Relaxed crystal structures

Y3In5 (Cmcm), relaxed in r2SCAN:
{"group": "Cmcm", "cell": {"a": 9.879, "b": 8.059, "c": 10.364}, "sites": [["Y", "4c", 0, 0.1259, 0.25], ["Y", "8e", 0.2969, 0, 0], ["In", "4c", 0, 0.5097, 0.25], ["In", "8f", 0, 0.1904, 0.5467], ["In", "8g", 0.2156, 0.7918, 0.25]]}

Y3In4 (R-3), relaxed in r2SCAN:
{"group": "R-3", "cell": {"a": 14.089, "c": 6.397}, "sites": [["Y", "18f", 0.0478, 0.215, 0.2294], ["In", "3a", 0, 0, 0], ["In", "3b", 0, 0, 0.5], ["In", "18f", 0.0564, 0.2651, 0.707]]}

Y2In3 (Fdd2), relaxed in r2SCAN:
{"group": "Fdd2", "cell": {"a": 10.808, "b": 15.551, "c": 6.229}, "sites": [["Y", "16b", 0.0695, 0.1971, 0], ["In", "8a", 0, 0, 0.1363], ["In", "16b", 0.0651, 0.1152, 0.5104]]}

InN (P63mc), relaxed in r2SCAN:
{"group": "P6_3mc", "cell": {"a": 3.548, "c": 5.722}, "sites": [["In", "2b", "1/3", "2/3", 0], ["N", "2b", "1/3", "2/3", 0.3794]]}

YIn7 (Fm-3m), relaxed in r2SCAN:
{"group": "Fm-3m", "cell": {"a": 9.37}, "sites": [["Y", "4a", 0, 0, 0], ["In", "4b", 0.5, 0.5, 0.5], ["In", "24d", 0, 0.25, 0.25]]}

Y4In3 (R-3), relaxed in r2SCAN:
{"group": "R-3", "cell": {"a": 14.186, "c": 6.623}, "sites": [["Y", "3a", 0, 0, 0], ["Y", "3b", 0, 0, 0.5], ["Y", "18f", 0.0529, 0.2516, 0.1802], ["In", "18f", 0.049, 0.225, 0.7007]]}

Y4N3 (R-3m), relaxed in r2SCAN:
{"group": "R-3m", "cell": {"a": 3.488, "c": 34.59}, "sites": [["Y", "6c", 0, 0, 0.1187], ["Y", "6c", 0, 0, 0.3726], ["N", "3a", 0, 0, 0], ["N", "6c", 0, 0, 0.2495]]}
